Relaxed structures from a DFT study of these cases:
- bulk wurtzite GaN; stress-free
- bulk fcc Al; stress-free
- a shorted capacitor of wurtzite GaN (0001) between Al(111) electrodes; 8 cation planes thick, fcc Al strained to fit the film, single domain

They can include metastable forms, forms that only their symmetry keeps from distorting, and reference structures, such as a clean host or a free molecule. Many lattices were held, and may come from another functional. Learned potentials proposed many of the starting structures, and made any amorphous part.

A periodic stack of film and electrode (20 Al, 24 Ga and 24 N atoms), relaxed in r2SCAN+rVV10 with its third lattice vector free:
68
Lattice="0 5.5101 0 -4.7719 2.7551 0 -0.7809 1.9925 34.264" pbc="T T T"
N -1.549 2.671 1.923
N -3.11 5.424 1.918
N -4.718 8.167 1.911
Ga -4.716 6.328 2.544
Ga -3.135 3.59 2.569
Ga -1.525 6.344 2.568
N -3.135 3.592 4.516
N -4.722 6.344 4.503
N -1.538 6.347 4.516
Ga -1.54 2.675 5.148
Ga -3.133 5.43 5.15
Ga -4.723 8.178 5.152
N -1.545 2.674 7.097
N -3.136 5.429 7.098
N -4.726 8.182 7.099
Ga -3.136 3.591 7.735
Ga -4.727 6.346 7.737
Ga -1.545 6.347 7.735
N -3.139 3.593 9.684
N -4.73 6.349 9.685
N -1.548 6.349 9.684
Ga -1.549 2.675 10.324
Ga -3.139 5.43 10.319
Ga -4.73 8.186 10.324
N -1.551 2.678 12.273
N -3.141 5.433 12.267
N -4.732 8.188 12.274
Ga -3.141 3.6 12.91
Ga -4.729 6.349 12.91
Ga -1.554 6.35 12.91
N -3.144 3.604 14.859
N -4.731 6.348 14.859
N -1.559 6.35 14.86
Ga -1.555 2.679 15.494
Ga -3.145 5.435 15.518
Ga -4.735 8.188 15.488
N -1.561 2.679 17.435
N -4.737 8.187 17.425
N -3.148 5.436 17.491
Ga -3.154 3.578 18.133
Ga -4.757 6.363 18.146
Ga -1.534 6.358 18.132
Al -3.123 5.305 20.644
Al -0.692 3.915 20.682
Al -0.773 6.677 20.677
Al -3.118 8.098 20.667
Al -4.686 5.316 23.022
Al -2.289 6.668 23.039
Al -4.677 8.05 23.009
Al -2.311 3.93 23.063
Al -1.519 2.531 25.416
Al -3.894 3.912 25.423
Al -1.524 5.304 25.416
Al -3.898 6.657 25.45
Al -2.332 3.931 27.742
Al -4.748 5.271 27.744
Al -4.689 8.021 27.729
Al -2.317 6.666 28.312
N -2.33 6.659 30.332
Al -5.447 4.824 30.464
Al -2.363 4.764 30.45
Al -3.949 7.635 30.462
N -3.921 3.904 30.888
N -0.738 3.907 31.036
Al -5.508 6.686 32.9
Ga -2.675 4.731 34.234
Ga -3.572 7.522 34.227
Ga -5.472 9.982 34.202
